Relaxed surfaces of Sn4SbTe3 (I4/mmm)

Miller indices refer to the conventional cell with roughly a = 6.3 Å, c = 12.7 Å. A slab's termination, or an adsorbate's site, needn't be the most stable one. Unless it was free, the lattice is the bulk crystal's, which may come from another functional.

A (001) slab (2 Sb, 8 Sn and 6 Te atoms), relaxed in RPBE with the first 8 atoms held:
16
Lattice="6.3871 0 0 0 6.3871 0 0 0 24.0682" pbc="T T F"
Sn 0 0 10.294
Te 3.194 0 10.376
Te 0 3.194 10.376
Sn 3.194 3.194 10.457
Te 0 0 13.611
Sn 3.194 0 13.611
Sn 0 3.194 13.611
Sb 3.194 3.194 13.611
Sb 0 0 7.137
Te 3.194 3.194 7.198
Sn 3.194 0 7.378
Sn 0 3.194 7.378
Sn 0 0 16.618
Sn 3.194 3.194 16.607
Te 3.194 0 16.737
Te 0 3.194 16.737

A (001) slab (2 Sb, 8 Sn and 6 Te atoms), relaxed in RPBE with the first 8 atoms held:
16
Lattice="6.3871 0 0 0 6.3871 0 0 0 24.0682" pbc="T T F"
Sb 0 0 5.887
Te 3.194 3.194 5.948
Sn 3.194 0 6.128
Sn 0 3.194 6.128
Sn 0 0 9.044
Te 3.194 0 9.126
Te 0 3.194 9.126
Sn 3.194 3.194 9.207
Sb 3.194 3.194 12.471
Te 0 0 12.61
Sn 3.194 0 12.841
Sn 0 3.194 12.841
Sn 3.194 3.194 15.472
Sn 0 0 15.592
Te 3.194 0 15.858
Te 0 3.194 15.858

A (001) slab (2 Sb, 8 Sn and 6 Te atoms), relaxed in RPBE with the first 8 atoms held:
16
Lattice="6.3871 0 0 0 6.3871 0 0 0 24.0682" pbc="T T F"
Te 3.194 0 6.081
Te 0 3.194 6.081
Sn 0 0 6.201
Sn 3.194 3.194 6.211
Te 0 0 9.207
Sn 3.194 0 9.207
Sn 0 3.194 9.207
Sb 3.194 3.194 9.207
Te 3.194 0 12.593
Te 0 3.194 12.593
Sn 3.194 3.194 12.638
Sn 0 0 13.04
Sn 3.194 0 15.593
Sn 0 3.194 15.593
Te 3.194 3.194 15.773
Sb 0 0 16.057

A (001) slab with OH added as an adsorbate (1 H, 1 O, 2 Sb, 8 Sn and 6 Te atoms), relaxed in RPBE with the first 8 atoms held:
18
Lattice="6.3871 0 0 0 6.3871 0 0 0 24.0682" pbc="T T F"
Te 3.194 0 6.081
Te 0 3.194 6.081
Sn 0 0 6.201
Sn 3.194 3.194 6.211
Te 0 0 9.207
Sn 3.194 0 9.207
Sn 0 3.194 9.207
Sb 3.194 3.194 9.207
Te 0.003 3.179 12.446
Te 3.19 6.331 12.627
Sn 3.247 3.163 12.754
Sn 0.024 6.242 13.017
Sn 3.22 0.077 15.632
Te 3.245 3.085 15.819
Sb 0.038 6.29 16.032
Sn 0.045 3.153 16.416
O 0.05 3.29 18.45
H 0.053 2.422 18.888

A (001) slab with OH added as an adsorbate (1 H, 1 O, 2 Sb, 8 Sn and 6 Te atoms), relaxed in RPBE with the first 8 atoms held:
18
Lattice="6.3871 0 0 0 6.3871 0 0 0 24.0682" pbc="T T F"
Sb 0 0 5.887
Te 3.194 3.194 5.948
Sn 3.194 0 6.128
Sn 0 3.194 6.128
Sn 0 0 9.044
Te 3.194 0 9.126
Te 0 3.194 9.126
Sn 3.194 3.194 9.207
Te 6.286 0.094 12.365
Sb 3.063 3.331 12.501
Sn 2.895 0.172 12.823
Sn 6.221 3.491 12.848
Sn 3.041 3.352 15.522
Te 2.92 0.222 15.817
Te 6.171 3.471 15.868
Sn 6.133 0.231 16.309
O 6.121 0.086 18.342
H 6.195 0.941 18.798

A (001) slab (2 Sb, 8 Sn and 6 Te atoms), relaxed in RPBE with the first 8 atoms held:
16
Lattice="6.3871 0 0 0 6.3871 0 0 0 24.0682" pbc="T T F"
Te 3.194 0 6.081
Te 0 3.194 6.081
Sn 0 0 6.201
Sn 3.194 3.194 6.211
Te 0 0 9.207
Sn 3.194 0 9.207
Sn 0 3.194 9.207
Sb 3.194 3.194 9.207
Te 3.109 0.007 12.621
Te 6.32 3.187 12.62
Sn 3.169 3.236 12.663
Sn 6.33 0.016 12.965
Sn 3.182 0.168 15.625
Sn 0.133 3.249 15.623
Te 3.129 3.179 15.773
Sb 6.355 0.034 16.02

A (001) slab with O2H added as an adsorbate (1 H, 2 O, 2 Sb, 8 Sn and 6 Te atoms), relaxed in RPBE with the first 8 atoms held:
19
Lattice="6.3871 0 0 0 6.3871 0 0 0 24.0682" pbc="T T F"
Te 3.194 0 6.081
Te 0 3.194 6.081
Sn 0 0 6.201
Sn 3.194 3.194 6.211
Te 0 0 9.207
Sn 3.194 0 9.207
Sn 0 3.194 9.207
Sb 3.194 3.194 9.207
Te 0.009 3.169 12.462
Te 3.214 0.014 12.635
Sn 3.178 3.25 12.72
Sn 6.378 0.158 13.034
Sn 3.153 0.244 15.646
Te 3.129 3.25 15.781
Sb 6.355 0.181 16.049
Sn 6.176 3.419 16.34
O 6.062 3.608 18.428
O 5.493 2.367 18.992
H 6.222 2.105 19.588

A (001) slab with O2H added as an adsorbate (1 H, 2 O, 2 Sb, 8 Sn and 6 Te atoms), relaxed in RPBE with the first 8 atoms held:
19
Lattice="6.3871 0 0 0 6.3871 0 0 0 24.0682" pbc="T T F"
Sb 0 0 5.887
Te 3.194 3.194 5.948
Sn 3.194 0 6.128
Sn 0 3.194 6.128
Sn 0 0 9.044
Te 3.194 0 9.126
Te 0 3.194 9.126
Sn 3.194 3.194 9.207
Te 6.332 0.056 12.388
Sb 3.098 3.289 12.501
Sn 2.949 0.126 12.822
Sn 6.264 3.449 12.832
Sn 3.092 3.298 15.526
Te 3.009 0.179 15.835
Te 6.227 3.436 15.856
Sn 6.278 0.211 16.239
O 6.254 0.066 18.334
O 0.828 1.07 18.843
H 0.228 1.615 19.388
